Relaxed surfaces of Ti4B7ZnCd3 (Cmcm)

Miller indices refer to the conventional cell with roughly a = 3.2 Å, b = 72.9 Å, c = 3.0 Å. A slab's termination, or an adsorbate's site, needn't be the most stable one. Unless it was free, the lattice is the bulk crystal's, which may come from another functional.

A (010) slab (14 B, 6 Cd, 8 Ti and 2 Zn atoms), relaxed in r2SCAN:
30
Lattice="3.0276 0 0 0 3.241 0 0 0 48.2855" pbc="T T F"
Cd 2.271 0 7.287
Cd 0.757 1.62 9.548
Cd 2.271 0 11.731
Zn 0.757 1.62 13.503
Ti 2.271 0 15.072
B 0.757 1.62 15.843
B 2.271 1.62 16.714
Ti 0.757 0 17.592
B 2.271 1.62 18.479
B 0.757 1.62 19.346
Ti 2.271 0 20.211
B 0.757 1.62 21.092
B 2.271 1.62 21.959
Ti 0.757 0 22.837
B 2.271 1.62 23.707
B 0.757 1.62 24.578
Ti 2.271 0 25.449
B 0.757 1.62 26.326
B 2.271 1.62 27.194
Ti 0.757 0 28.075
B 2.271 1.62 28.94
B 0.757 1.62 29.806
Ti 2.271 0 30.694
B 0.757 1.62 31.572
B 2.271 1.62 32.443
Ti 0.757 0 33.213
Zn 2.271 1.62 34.783
Cd 0.757 0 36.554
Cd 2.271 1.62 38.737
Cd 0.757 0 40.998

A (1 11 1) slab (70 B, 30 Cd, 40 Ti and 10 Zn atoms), relaxed in r2SCAN with the first 58 atoms held:
150
Lattice="4.4351 0 0 0.2796 37.8047 0 0 0 25.1449" pbc="T T F"
Ti 4.371 30.338 10.581
Zn 3.488 20.438 10.721
B 4.521 23.828 10.705
B 3.187 33.997 10.657
Cd 3.79 6.932 10.803
Cd 3.639 13.894 10.833
Ti 3.337 27.497 10.784
B 2.153 31.161 10.861
Ti 2.304 24.659 10.987
B 1.12 28.329 11.067
Ti 1.271 21.911 11.222
B 4.521 25.499 11.273
Cd 1.572 9.015 11.511
Cd 1.421 15.972 11.539
B 3.488 22.648 11.472
B 3.94 2.338 11.578
Ti 1.723 3.075 11.828
B 3.187 37.292 11.777
B 2.153 34.462 11.983
Ti 0.689 0.328 12.063
Cd 3.79 11.092 12.217
Cd 3.639 18.054 12.247
B 1.12 31.63 12.189
B 2.907 1.159 12.345
Zn 3.94 4.549 12.329
Ti 4.371 35.294 12.266
B 4.521 28.794 12.393
Ti 3.337 32.454 12.469
B 2.153 36.116 12.546
B 3.488 25.963 12.599
Ti 2.304 29.626 12.676
Zn 1.421 19.726 12.815
B 2.455 23.115 12.8
B 1.12 33.285 12.752
Cd 1.723 6.22 12.898
Cd 1.572 13.182 12.928
Ti 1.271 26.785 12.879
B 4.521 30.449 12.956
Ti 0.237 23.946 13.082
B 3.488 27.617 13.161
Ti 3.639 21.199 13.316
B 2.455 24.787 13.368
Cd 3.94 8.302 13.606
Cd 3.79 15.26 13.634
B 1.421 21.936 13.567
B 1.874 1.626 13.673
Ti 4.091 2.363 13.923
B 1.12 36.58 13.872
B 4.521 33.75 14.078
Ti 3.337 37.421 14.158
Cd 1.723 10.38 14.312
Cd 1.572 17.342 14.342
B 3.488 30.918 14.284
B 0.84 0.447 14.44
Zn 1.874 3.837 14.424
Ti 2.304 34.582 14.361
B 2.455 28.082 14.488
Ti 1.271 31.741 14.564
B 3.707 3.791 7.45
Ti 1.416 4.426 7.575
B 2.71 0.893 7.677
Cd 1.355 17.364 7.65
Ti 0.385 1.748 7.939
Cd 3.357 19.635 7.875
B 1.963 35.855 7.901
B 2.616 2.565 8.052
Zn 3.631 5.938 8.071
B 0.928 33.023 8.106
Ti 4.059 36.729 8.126
Cd 3.693 12.315 8.245
B 1.879 37.524 8.236
Cd 1.428 7.459 8.331
B 4.328 30.187 8.295
Ti 3.021 33.889 8.327
Cd 1.424 14.435 8.536
B 3.283 27.353 8.491
Ti 1.987 31.057 8.525
B 0.85 34.689 8.469
Zn 1.112 21.062 8.667
B 2.219 24.513 8.698
Ti 0.948 28.215 8.725
B 4.249 31.856 8.664
Cd 3.678 9.438 8.918
Ti 4.351 25.375 8.94
B 3.213 29.021 8.86
Ti 3.318 22.652 9.088
B 2.169 26.193 9.06
Cd 3.582 16.547 9.348
B 1.129 23.379 9.333
B 1.579 3.052 9.453
B 0.544 0.197 9.657
Ti 3.782 3.774 9.733
B 4.227 35.17 9.869
Ti 2.757 1.049 10.007
Cd 1.486 11.528 10.001
B 3.193 32.338 10.073
B 0.54 1.87 10.24
Zn 1.566 5.257 10.206
Ti 1.997 36.01 10.21
Cd 1.299 18.767 10.259
B 2.16 29.503 10.273
Ti 0.963 33.167 10.409
B 4.224 36.825 10.437
B 1.123 26.673 10.478
B 1.418 25.254 14.708
Ti 0.243 28.912 14.736
B 4.518 35.406 14.667
Cd 4.063 5.508 14.886
Zn 3.796 19.017 14.939
B 0.386 22.404 14.905
Ti 3.644 26.069 14.935
B 3.481 32.576 14.872
Cd 3.876 12.746 15.143
Ti 2.605 23.226 15.138
B 2.448 29.741 15.072
B 1.414 26.909 15.276
Ti 1.58 20.5 15.412
B 0.383 24.078 15.488
B 3.782 21.223 15.692
B 4.233 0.895 15.812
Cd 1.78 7.727 15.797
Ti 2.044 1.623 16.057
B 3.472 35.886 16.085
Cd 1.684 14.836 16.226
Ti 1.291 36.704 16.205
B 2.428 33.058 16.284
Ti 0.258 33.864 16.42
B 3.422 37.566 16.447
Zn 4.25 3.212 16.478
B 1.392 30.223 16.481
Cd 3.938 9.839 16.609
Ti 3.654 31.022 16.62
B 0.356 27.39 16.676
B 2.358 34.726 16.653
Cd 3.933 16.816 16.814
Ti 2.62 28.19 16.818
B 1.313 31.892 16.849
Cd 1.669 11.96 16.9
B 3.762 24.555 16.909
Ti 1.582 25.35 17.019
B 0.278 29.056 17.039
Zn 1.731 18.337 17.074
B 2.746 21.709 17.093
Ti 0.542 22.526 17.206
B 3.678 26.224 17.244
Cd 2.004 4.639 17.27
Cd 4.006 6.91 17.495
B 2.652 23.382 17.468
Ti 3.946 19.849 17.57
B 1.655 20.483 17.695

A (1 11 1) slab (70 B, 30 Cd, 40 Ti and 10 Zn atoms), relaxed in r2SCAN with the first 60 atoms held:
150
Lattice="4.4351 0 0 0.2796 37.8047 0 0 0 25.8513" pbc="T T F"
Cd 3.639 13.894 10.833
B 2.153 31.161 10.861
Ti 2.304 24.659 10.987
B 1.12 28.329 11.067
Ti 1.271 21.911 11.222
B 4.521 25.499 11.273
Cd 1.572 9.015 11.511
Cd 1.421 15.972 11.539
B 3.488 22.648 11.472
B 3.94 2.338 11.578
Ti 1.723 3.075 11.828
B 3.187 37.292 11.777
B 2.153 34.462 11.983
Ti 0.689 0.328 12.063
Cd 3.79 11.092 12.217
Cd 3.639 18.054 12.247
B 1.12 31.63 12.189
B 2.907 1.159 12.345
Zn 3.94 4.549 12.329
Ti 4.371 35.294 12.266
B 4.521 28.794 12.393
Ti 3.337 32.454 12.469
B 2.153 36.116 12.546
B 3.488 25.963 12.599
Ti 2.304 29.626 12.676
Zn 1.421 19.726 12.815
B 2.455 23.115 12.8
B 1.12 33.285 12.752
Cd 1.723 6.22 12.898
Cd 1.572 13.182 12.928
Ti 1.271 26.785 12.879
B 4.521 30.449 12.956
Ti 0.237 23.946 13.082
B 3.488 27.617 13.161
Ti 3.639 21.199 13.316
B 2.455 24.787 13.368
Cd 3.94 8.302 13.606
Cd 3.79 15.26 13.634
B 1.421 21.936 13.567
B 1.874 1.626 13.673
Ti 4.091 2.363 13.923
B 1.12 36.58 13.872
B 4.521 33.75 14.078
Ti 3.337 37.421 14.158
Cd 1.723 10.38 14.312
Cd 1.572 17.342 14.342
B 3.488 30.918 14.284
B 0.84 0.447 14.44
Zn 1.874 3.837 14.424
Ti 2.304 34.582 14.361
B 2.455 28.082 14.488
Ti 1.271 31.741 14.564
B 4.521 35.404 14.64
B 1.421 25.251 14.694
Ti 0.237 28.913 14.771
B 3.488 32.573 14.846
Zn 3.79 19.013 14.91
B 0.388 22.403 14.894
Cd 4.091 5.508 14.992
Ti 3.639 26.073 14.973
B 3.707 3.786 7.449
Ti 1.411 4.427 7.579
Cd 1.389 17.319 7.639
B 2.711 0.891 7.676
Ti 0.384 1.748 7.936
Cd 3.361 19.627 7.885
B 1.965 35.854 7.899
B 2.614 2.564 8.049
Zn 3.613 5.938 8.018
B 0.928 33.02 8.108
Ti 4.06 36.729 8.124
Cd 1.414 7.494 8.233
B 1.879 37.524 8.235
B 4.326 30.187 8.315
Ti 3.022 33.887 8.323
B 3.282 27.358 8.511
Ti 1.986 31.055 8.533
B 0.851 34.688 8.466
Zn 1.115 21.066 8.668
B 2.22 24.52 8.697
Ti 0.946 28.218 8.738
B 4.249 31.854 8.669
Cd 1.415 14.457 8.787
Ti 4.351 25.382 8.944
B 3.213 29.023 8.875
Ti 3.318 22.656 9.077
B 2.169 26.197 9.069
Cd 3.744 9.515 9.268
Cd 3.609 16.555 9.348
B 1.132 23.38 9.324
B 1.58 3.048 9.452
B 0.544 0.196 9.656
Ti 3.784 3.778 9.728
Cd 1.523 11.67 9.762
B 4.229 35.17 9.865
Ti 2.756 1.048 10.007
B 3.194 32.337 10.073
B 0.539 1.87 10.239
Zn 1.57 5.262 10.202
Ti 1.998 36.009 10.208
Cd 1.295 18.76 10.253
B 2.158 29.504 10.281
Ti 0.964 33.168 10.409
B 4.224 36.824 10.436
B 1.121 26.675 10.485
Ti 4.367 30.342 10.619
B 3.189 33.995 10.641
Cd 3.794 6.875 10.706
Zn 3.483 20.45 10.695
B 4.522 23.822 10.685
Ti 3.333 27.503 10.822
Ti 2.606 23.225 15.136
B 2.446 29.741 15.078
Cd 3.89 12.887 15.289
B 1.412 26.908 15.282
Ti 1.579 20.497 15.411
B 0.384 24.077 15.487
Cd 1.771 7.517 15.596
B 3.784 21.216 15.686
B 4.241 0.889 15.814
Ti 2.059 1.61 16.065
B 3.478 35.88 16.076
Cd 1.682 14.853 16.223
Ti 1.295 36.696 16.201
B 2.433 33.056 16.276
Cd 3.902 10.033 16.351
Ti 0.26 33.863 16.412
B 3.429 37.555 16.446
Zn 4.3 3.162 16.494
B 1.392 30.225 16.488
Ti 3.655 31.027 16.621
B 2.363 34.723 16.647
B 0.356 27.389 16.69
Cd 3.934 16.831 16.805
Ti 2.618 28.19 16.829
B 1.315 31.895 16.848
B 3.765 24.551 16.915
Ti 1.582 25.346 17.023
Cd 1.674 11.994 17.095
Zn 1.73 18.331 17.083
B 2.748 21.705 17.089
B 0.277 29.059 17.057
Ti 0.543 22.523 17.2
Cd 2.1 4.541 17.326
B 3.677 26.222 17.263
B 2.653 23.377 17.467
Cd 3.923 7.067 17.632
Ti 3.949 19.847 17.567
B 1.658 20.479 17.692
Cd 1.667 9.179 18.095

A (191) slab (70 B, 30 Cd, 40 Ti and 10 Zn atoms), relaxed in r2SCAN with the first 60 atoms held:
150
Lattice="4.4351 0 0 -1.7872 37.1517 0 0 0 26.2386" pbc="T T F"
B -1.249 34.957 11.04
Cd 3.639 10.655 11.17
Ti -0.064 31.299 11.171
B 1.12 27.638 11.301
Cd 1.271 19.722 11.395
B 2.153 32.137 11.404
Ti -1.098 28.474 11.533
B 1.572 3.993 11.613
B 0.086 24.806 11.661
Ti 3.79 4.743 11.822
Cd 1.421 12.769 11.758
B 1.12 29.321 11.769
Zn -0.947 21.423 11.868
Ti 2.304 25.652 11.896
B 0.539 1.158 11.973
B 0.086 26.508 12.134
Ti 2.756 2.014 12.211
Zn 1.572 6.243 12.239
Cd 3.639 14.896 12.349
Ti 1.271 22.922 12.285
B 2.153 35.496 12.338
B 0.539 2.859 12.446
B -0.947 23.672 12.494
Ti -0.064 36.343 12.574
Cd 3.79 7.944 12.712
B 1.12 32.68 12.703
B 3.94 0.027 12.806
Cd 1.421 17.01 12.937
Ti -1.098 33.518 12.936
B 0.086 29.86 13.067
B 1.12 34.364 13.172
Cd 1.572 10.062 13.301
Ti 2.304 30.706 13.302
B -0.947 27.045 13.432
Cd -0.796 19.129 13.527
B 0.086 31.544 13.535
B 3.94 3.4 13.745
Ti 1.271 27.881 13.665
B 2.455 24.213 13.793
Cd 3.79 12.177 13.889
B -0.947 28.728 13.9
Ti 1.723 4.15 13.953
Zn 1.421 20.83 14
Ti 0.237 25.059 14.028
B 2.907 0.565 14.104
Ti 0.689 1.421 14.342
B 2.455 25.915 14.266
Zn 3.94 5.65 14.37
Ti -0.796 22.329 14.417
Cd 1.572 14.303 14.481
B 0.086 34.903 14.47
B 2.907 2.266 14.577
B 1.421 23.08 14.626
Ti 2.304 35.75 14.705
Cd 1.723 7.351 14.843
B -0.947 32.087 14.835
B 0.086 36.586 14.938
Cd -0.646 16.417 15.069
Ti 1.271 32.925 15.068
B 2.455 29.267 15.199
B 1.335 5.204 7.408
Ti 3.471 5.851 7.504
B 0.341 2.327 7.799
Zn 1.243 7.384 7.855
Ti 2.447 3.196 8.012
Cd 3.475 8.936 7.977
B 0.242 4.019 8.076
B 1.962 36.656 8.184
Ti 1.41 0.389 8.359
B 3.664 1.19 8.423
Cd -0.718 15.959 8.448
B 0.927 33.84 8.548
Ti -1.414 34.718 8.72
Cd 1.393 10.994 8.837
Cd 1.481 18.091 8.82
B 0.85 35.524 8.816
B -0.107 31.02 8.898
Cd 3.252 20.583 8.979
Ti 1.986 31.901 9.076
Cd 3.664 13.08 9.203
B -0.187 32.707 9.17
B -1.156 28.203 9.256
Ti 0.946 29.074 9.441
B 3.645 4.581 9.451
B -1.223 29.89 9.529
B 2.21 25.389 9.619
Ti 1.414 5.323 9.684
B 2.61 1.746 9.816
Zn 1.049 21.984 9.758
Ti -0.089 26.259 9.816
B 2.162 27.082 9.892
Ti 0.387 2.615 10.118
Zn 3.633 6.832 10.081
Ti 3.299 23.555 10.107
Cd 1.472 15.243 10.21
B -0.207 36.083 10.187
B 2.605 3.449 10.303
B 1.12 24.287 10.314
Cd 1.425 8.478 10.485
Ti 1.997 36.942 10.48
B -1.242 33.268 10.551
B 1.575 0.616 10.661
Ti 0.962 34.115 10.84
Cd -0.822 17.641 10.938
B 2.16 30.448 10.91
Cd 3.815 9.431 15.3
B -0.954 33.776 15.328
Ti 0.244 30.109 15.399
B 1.418 26.457 15.577
B 2.448 30.956 15.688
Cd 1.568 18.594 15.753
Ti -0.791 27.282 15.759
B 1.873 2.785 15.924
B 0.388 23.623 15.936
Cd 1.521 11.83 16.029
Ti 4.129 3.518 16.132
Ti 2.607 24.458 16.121
B 1.414 28.141 16.051
Zn -0.639 20.241 16.157
B -0.956 37.142 16.346
Ti 3.082 0.814 16.423
B 0.383 25.327 16.423
Zn 1.944 5.088 16.48
B 0.784 1.684 16.619
Ti 1.579 21.749 16.554
B 2.429 34.335 16.709
B -0.651 22.492 16.788
Ti 0.261 35.15 16.797
Cd -0.67 13.992 17.036
B 2.362 36.021 16.983
B 1.393 31.517 17.068
Ti -0.78 32.323 17.162
Cd -0.258 6.49 17.259
B 1.313 33.205 17.341
Cd 1.513 8.981 17.418
Cd 1.6 16.079 17.402
B 0.357 28.7 17.422
Ti 2.62 29.506 17.518
B 0.279 30.384 17.69
Cd 3.711 11.113 17.791
B -0.671 25.883 17.815
Ti 1.584 26.684 17.879
B -0.756 27.569 18.055
B 2.751 23.054 18.162
Ti 0.546 23.877 18.226
Cd -0.482 18.137 18.261
Zn 1.75 19.688 18.383
B 2.653 24.746 18.439
Ti -0.477 21.221 18.735
B 1.659 21.869 18.831

A (171) slab (70 B, 30 Cd, 40 Ti and 10 Zn atoms), relaxed in r2SCAN with the first 58 atoms held:
150
Lattice="4.4351 0 0 0.5811 36.6209 0 0 0 25.4102" pbc="T T F"
B 3.337 6.357 10.676
Ti 1.12 7.118 10.84
Cd 0.969 17.284 10.776
Ti 4.069 33.123 10.807
B 1.852 33.973 10.991
B 2.304 3.547 11.2
Zn 3.337 8.639 11.169
Cd 3.187 19.429 11.24
B 0.818 29.476 11.15
Ti 3.036 30.324 11.334
Ti 0.086 4.415 11.387
Cd 1.12 10.364 11.543
B 0.818 31.183 11.519
B 2.304 5.273 11.573
B 1.271 0.76 11.728
Cd 0.969 21.578 11.705
B 4.22 26.67 11.675
Ti 3.488 1.619 11.914
Ti 2.002 27.527 11.86
Cd 3.337 12.514 12.008
B 4.22 28.395 12.048
B 1.271 2.467 12.098
Zn 3.187 23.304 12.078
B 0.818 34.59 12.257
Ti 0.969 24.825 12.408
Ti 3.036 35.441 12.441
Cd 1.12 14.659 12.472
B 3.187 25.586 12.572
B 0.818 36.299 12.626
B 1.271 5.889 12.838
B 4.22 31.797 12.784
Cd 3.337 16.816 12.938
Ti 3.488 6.65 13.003
Ti 2.002 32.655 12.97
B 4.22 33.505 13.154
Zn 1.271 8.171 13.332
B 3.187 29.008 13.312
B 0.237 3.079 13.362
Cd 1.12 18.961 13.403
Ti 2.455 3.947 13.55
Ti 0.969 29.856 13.496
B 0.237 4.805 13.735
Cd 3.488 9.897 13.705
B 3.187 30.715 13.682
B 2.153 26.202 13.837
B 3.639 0.292 13.891
Cd 3.337 21.11 13.868
Ti 4.371 27.06 14.023
Ti 1.421 1.151 14.077
Cd 1.271 12.046 14.17
Zn 1.12 22.836 14.241
B 2.153 27.928 14.211
B 3.639 1.999 14.26
B 3.187 34.123 14.419
Cd 3.488 14.191 14.634
Ti 3.337 24.357 14.57
Ti 0.969 34.973 14.603
B 1.12 25.118 14.735
Cd 0.689 22.676 7.355
B 1.098 1.703 7.538
B 4.007 27.616 7.461
Ti 1.698 28.431 7.639
Ti 3.207 2.527 7.684
Zn 2.892 24.171 7.789
B 3.998 29.239 7.809
B 1.063 3.316 7.877
Cd 3.191 13.488 7.992
Ti 0.658 25.776 8.032
B 0.62 35.504 8.045
B 4.405 0.582 8.222
B 2.901 26.528 8.196
Ti 2.721 36.386 8.155
Cd 1.014 15.438 8.419
Cd 3.16 10.535 8.461
Cd 0.718 19.907 8.509
B 4 32.714 8.548
B 1.021 6.868 8.604
Ti 3.149 7.52 8.634
Cd 3.124 17.708 8.643
Ti 1.677 33.598 8.682
B 3.944 34.412 8.726
B 4.375 4.037 8.949
B 2.881 29.951 8.896
Zn 0.929 9.079 8.961
Ti 2.149 4.869 9.224
Ti 0.656 30.784 9.162
B 2.888 31.662 9.274
B 4.356 5.769 9.354
Cd 0.958 12.342 9.461
Cd 2.994 21.912 9.488
B 1.854 27.119 9.51
B 3.356 1.216 9.563
Ti 1.121 2.068 9.82
Ti 4.072 27.966 9.759
B 3.353 2.932 9.937
B 1.863 28.857 9.883
Zn 0.798 23.761 9.954
B 2.892 35.048 10.07
Ti 3.036 25.288 10.229
Ti 0.667 35.909 10.311
B 0.819 26.028 10.396
B 2.308 0.136 10.455
Cd 3.288 15.061 10.503
B 1.861 32.261 10.604
B 3.177 35.835 14.806
Cd 1.169 16.413 14.908
B 3.639 5.447 15.014
B 2.149 31.339 14.956
Ti 4.371 32.186 15.099
Ti 1.421 6.187 15.181
B 2.146 33.048 15.34
B 2.594 2.618 15.527
Zn 3.659 7.714 15.457
B 1.104 28.543 15.474
Ti 3.336 29.407 15.59
Ti 0.385 3.509 15.651
B 1.101 30.258 15.848
B 2.603 4.356 15.9
Cd 1.463 9.563 15.922
Cd 3.499 19.133 15.95
B 4.536 25.706 16.056
B 2.15 36.434 16.137
Ti 3.801 0.691 16.248
Ti 2.308 26.606 16.187
Zn 3.528 22.396 16.449
B 1.576 1.524 16.515
B 4.517 27.438 16.461
B 1.095 33.684 16.684
Ti 3.361 34.497 16.728
Cd 1.333 13.766 16.768
Ti 1.308 23.955 16.776
B 3.436 24.607 16.806
Cd 3.739 11.568 16.901
Cd 1.297 20.94 16.949
B 1.038 35.382 16.862
Cd 3.443 16.037 16.991
B 1.556 4.947 17.214
B 4.487 30.893 17.189
Ti 2.317 31.709 17.255
Ti 3.799 5.699 17.378
Cd 1.266 17.987 17.418
B 4.418 32.592 17.366
B 3.394 28.158 17.533
B 0.459 2.236 17.602
Zn 1.565 7.304 17.621
Ti 1.25 28.948 17.726
Ti 2.759 3.044 17.771
B 0.45 3.859 17.949
B 3.359 29.772 17.872
Cd 3.768 8.799 18.055

A (171) slab (70 B, 30 Cd, 40 Ti and 10 Zn atoms), relaxed in r2SCAN with the first 54 atoms held:
150
Lattice="4.4351 0 0 0.5811 36.6209 0 0 0 25.3542" pbc="T T F"
Ti 3.488 1.619 10.805
Ti 2.002 27.527 10.751
Cd 3.337 12.514 10.898
B 4.22 28.395 10.939
B 1.271 2.467 10.989
Zn 3.187 23.304 10.969
B 0.818 34.59 11.147
Ti 0.969 24.825 11.298
Ti 3.036 35.441 11.331
Cd 1.12 14.659 11.363
B 3.187 25.586 11.463
B 0.818 36.299 11.517
B 1.271 5.889 11.729
B 4.22 31.797 11.675
Cd 3.337 16.816 11.829
Ti 3.488 6.65 11.893
Ti 2.002 32.655 11.86
B 4.22 33.505 12.044
Zn 1.271 8.171 12.223
B 3.187 29.008 12.203
B 0.237 3.079 12.253
Cd 1.12 18.961 12.293
Ti 2.455 3.947 12.441
Ti 0.969 29.856 12.387
B 0.237 4.805 12.626
Cd 3.488 9.897 12.596
B 3.187 30.715 12.573
B 2.153 26.202 12.728
B 3.639 0.292 12.782
Cd 3.337 21.11 12.758
Ti 4.371 27.06 12.914
Ti 1.421 1.151 12.967
Cd 1.271 12.046 13.061
Zn 1.12 22.836 13.132
B 2.153 27.928 13.101
B 3.639 1.999 13.151
B 3.187 34.123 13.31
Cd 3.488 14.191 13.525
Ti 3.337 24.357 13.461
Ti 0.969 34.973 13.494
B 1.12 25.118 13.625
B 3.187 35.831 13.679
B 2.153 31.329 13.837
B 3.639 5.421 13.891
Cd 1.271 16.348 13.992
Ti 4.371 32.187 14.023
Ti 1.421 6.182 14.056
B 2.153 33.038 14.207
B 2.605 2.612 14.415
Zn 3.639 7.703 14.385
B 1.12 28.54 14.366
Cd 3.488 18.493 14.456
Ti 3.337 29.388 14.549
Ti 0.388 3.48 14.603
B 1.033 6.86 7.463
Ti 3.169 7.513 7.52
B 4.044 32.738 7.478
Ti 1.717 33.556 7.625
Zn 0.941 9.062 7.785
Cd 3.173 10.616 7.809
B 4.019 34.353 7.819
Cd 3.416 17.656 7.882
B 4.47 4.012 8.017
B 2.976 29.92 7.98
Cd 1.195 19.806 8.131
Cd 2.948 22.309 8.114
Ti 0.65 30.8 8.106
Ti 2.14 4.889 8.178
B 4.375 5.716 8.199
B 2.915 31.618 8.159
B 3.419 1.218 8.545
Cd 1.092 12.719 8.546
B 1.911 27.128 8.487
Ti 4.044 28.012 8.638
Ti 1.102 2.102 8.687
B 3.356 2.916 8.705
B 1.863 28.831 8.657
Cd 3.364 14.823 8.797
Zn 0.745 23.751 8.814
B 2.894 35.065 8.902
Ti 2.997 25.324 9.081
B 0.82 26.07 9.248
Ti 0.662 35.91 9.155
B 2.31 0.161 9.274
B 3.34 6.353 9.535
B 1.867 32.251 9.51
Ti 1.111 7.109 9.729
Cd 1.172 17.045 9.679
Ti 4.071 33.097 9.762
B 1.869 33.968 9.882
Zn 3.331 8.638 10.036
B 0.82 29.465 10.018
B 2.304 3.544 10.065
Ti 0.083 4.429 10.316
Cd 1.124 10.307 10.346
Cd 3.334 19.49 10.265
Ti 3.037 30.326 10.258
B 0.822 31.169 10.4
B 2.302 5.272 10.452
B 4.217 26.663 10.549
B 1.281 0.758 10.6
Cd 1.003 21.617 10.586
B 2.608 4.344 14.806
Cd 1.387 9.39 14.768
B 1.109 30.249 14.754
B 4.524 25.735 14.902
Cd 1.267 20.7 15.008
Ti 2.307 26.579 15.038
B 2.149 36.459 14.955
Ti 3.789 0.681 15.096
Cd 3.492 11.517 15.089
B 1.571 1.542 15.336
Zn 3.494 22.369 15.319
B 4.521 27.463 15.29
B 1.103 33.66 15.473
Ti 1.28 23.898 15.626
Ti 3.335 34.531 15.593
Cd 1.218 13.962 15.675
B 3.485 24.654 15.819
B 1.105 35.377 15.844
B 1.57 4.937 16.107
B 4.516 30.847 16.08
Ti 2.31 31.718 16.199
Ti 3.828 5.683 16.273
Zn 1.646 7.256 16.54
B 4.513 32.563 16.452
Cd 3.461 16.184 16.557
B 3.469 28.091 16.649
B 0.527 2.176 16.697
Ti 2.781 2.995 16.717
Ti 1.288 28.905 16.667
Cd 1.299 18.288 16.808
B 3.407 29.789 16.81
B 0.479 3.879 16.868
Ti 1.74 0.207 17.248
Cd 3.877 8.698 17.24
Cd 1.195 11.201 17.223
B 2.451 25.292 17.156
Ti 4.685 26.118 17.176
B 4.492 36.01 17.195
B 2.355 26.995 17.337
B 3.849 1.087 17.374
Cd 3.409 13.351 17.472
Cd 3.653 20.391 17.545
B 3.387 33.275 17.535
Zn 1.45 21.945 17.569
Ti 1.255 34.071 17.729
Ti 3.656 23.494 17.834
B 1.358 24.147 17.891
B 3.362 34.89 17.876

A (151) slab (70 B, 30 Cd, 40 Ti and 10 Zn atoms), relaxed in r2SCAN with the first 52 atoms held:
150
Lattice="4.4351 0 0 -1.4857 36.2177 0 0 0 25.3147" pbc="T T F"
Zn 3.337 9.242 10.8
Zn 3.187 23.935 10.832
B -0.215 32.455 11.029
B 2.304 4.161 11.134
Cd 1.12 10.987 11.069
Ti 0.969 25.473 11.069
B 3.187 26.243 11.188
Ti 2.002 33.323 11.163
Ti 0.086 5.039 11.27
B -0.215 34.182 11.296
B 2.304 5.906 11.404
Cd 3.337 13.16 11.405
Cd 1.12 15.329 11.74
B 3.187 29.702 11.723
B 1.271 1.41 11.828
Ti 0.969 30.56 11.855
Ti 3.488 2.279 11.963
B -1.249 31.429 11.99
B 1.271 3.137 12.095
Cd 3.337 17.51 12.078
Cd 1.12 19.679 12.413
B 2.153 26.933 12.414
Ti -0.064 27.8 12.548
B -1.249 34.874 12.522
B 1.271 6.596 12.63
Ti 3.488 7.366 12.749
Cd 3.337 21.852 12.749
B 2.153 28.678 12.684
Ti 0.969 35.734 12.655
B 0.237 0.384 12.789
Zn 1.271 8.904 12.986
Zn 1.12 23.597 13.018
B 2.153 32.117 13.215
B 0.237 3.823 13.321
Cd 3.488 10.649 13.256
Ti 3.337 25.135 13.256
Ti -0.064 32.985 13.35
B 1.12 25.905 13.375
Ti 2.455 4.701 13.456
B 2.153 33.845 13.482
B 0.237 5.568 13.59
Cd 1.271 12.822 13.592
Cd 3.488 14.991 13.927
B 1.12 29.365 13.909
B 3.639 1.072 14.015
Ti -1.098 30.222 14.042
Ti 1.421 1.941 14.149
B 1.12 31.091 14.176
B 3.639 2.799 14.282
Cd 1.271 17.172 14.264
Cd 3.488 19.341 14.599
B 0.086 26.595 14.601
B 3 30.389 7.471
B 1.093 2.105 7.587
Ti 0.675 31.212 7.577
Ti 3.201 2.934 7.685
B 2.985 32.023 7.725
B 1.065 3.737 7.829
Cd 1.004 16.011 8.006
Cd 1.08 20.423 8.039
Cd 2.986 22.814 7.981
Cd 3.292 18.026 8.085
B 1.913 27.607 8.147
Ti -0.383 28.493 8.224
B 1.867 29.319 8.215
Ti 2.139 0.201 8.326
B -0.034 1.03 8.338
B 1.018 7.324 8.342
Ti 3.153 7.95 8.323
Cd 3.166 10.961 8.286
B 2.96 35.544 8.257
Cd 0.969 12.756 8.502
Zn 0.936 9.533 8.559
Zn 0.767 24.258 8.647
Ti 3.005 25.842 8.839
B 1.858 32.792 8.763
B -0.059 4.513 8.86
Cd 3.201 14.502 8.867
B 0.823 26.59 8.947
Ti -0.374 33.659 8.965
B 1.854 34.527 9.026
Ti 2.151 5.36 9.082
B -0.075 6.264 9.157
B 0.827 30.028 9.535
B 3.353 1.74 9.64
Ti 3.033 30.881 9.737
Ti 1.12 2.606 9.845
B 0.833 31.762 9.802
B 3.353 3.473 9.91
Cd 1.1 17.892 10.159
Cd 3.289 20.158 10.208
B -0.217 27.26 10.216
B 0.827 35.207 10.321
B 3.343 6.934 10.433
Ti 2.002 28.141 10.393
B -0.215 29.005 10.49
Ti -1.399 36.077 10.501
B 2.308 0.715 10.598
Ti 1.117 7.692 10.576
Cd 0.996 22.24 10.556
Ti 2.304 27.442 14.696
B 1.116 34.544 14.714
B 3.637 6.283 14.833
Ti -1.1 35.393 14.808
B 0.08 28.34 14.886
B 2.596 0.052 14.989
Ti 1.416 7.032 14.966
Cd 1.27 21.574 14.976
Zn 3.633 8.569 15.211
Zn -0.937 23.258 15.224
Cd 1.385 10.281 15.33
Ti 1.279 24.8 15.438
B 0.069 31.779 15.4
B 2.594 3.488 15.51
Ti 2.302 32.662 15.468
Ti 0.385 4.385 15.583
B -0.945 25.563 15.586
B 0.071 33.516 15.67
B 2.604 5.245 15.783
Cd 3.567 12.641 15.834
B -0.947 29.009 16.19
Ti 1.278 29.88 16.23
B 1.57 0.728 16.286
Ti 3.802 1.607 16.342
Cd 1.318 14.81 16.439
B -0.957 30.745 16.442
Cd 3.492 16.959 16.503
B 1.574 2.456 16.559
Cd 1.321 19.206 16.854
B 2.455 26.273 16.882
Ti 0.256 27.114 16.855
B 2.38 27.986 16.965
B -0.977 34.225 16.976
Ti 1.287 35.05 16.984
B 1.555 5.905 17.058
B -1.025 35.932 17.052
Ti 3.802 6.668 17.186
Zn 1.59 8.309 17.336
Cd -0.778 21.378 17.506
Zn 1.451 22.957 17.475
B 2.351 31.517 17.478
B 0.456 3.224 17.605
Ti 0.221 32.325 17.627
Ti 2.76 4.042 17.727
Cd 1.362 12.067 17.668
Ti -0.773 24.518 17.665
B 1.358 25.18 17.682
B 2.329 33.151 17.725
B 0.452 4.865 17.858
Cd 3.784 9.828 17.877
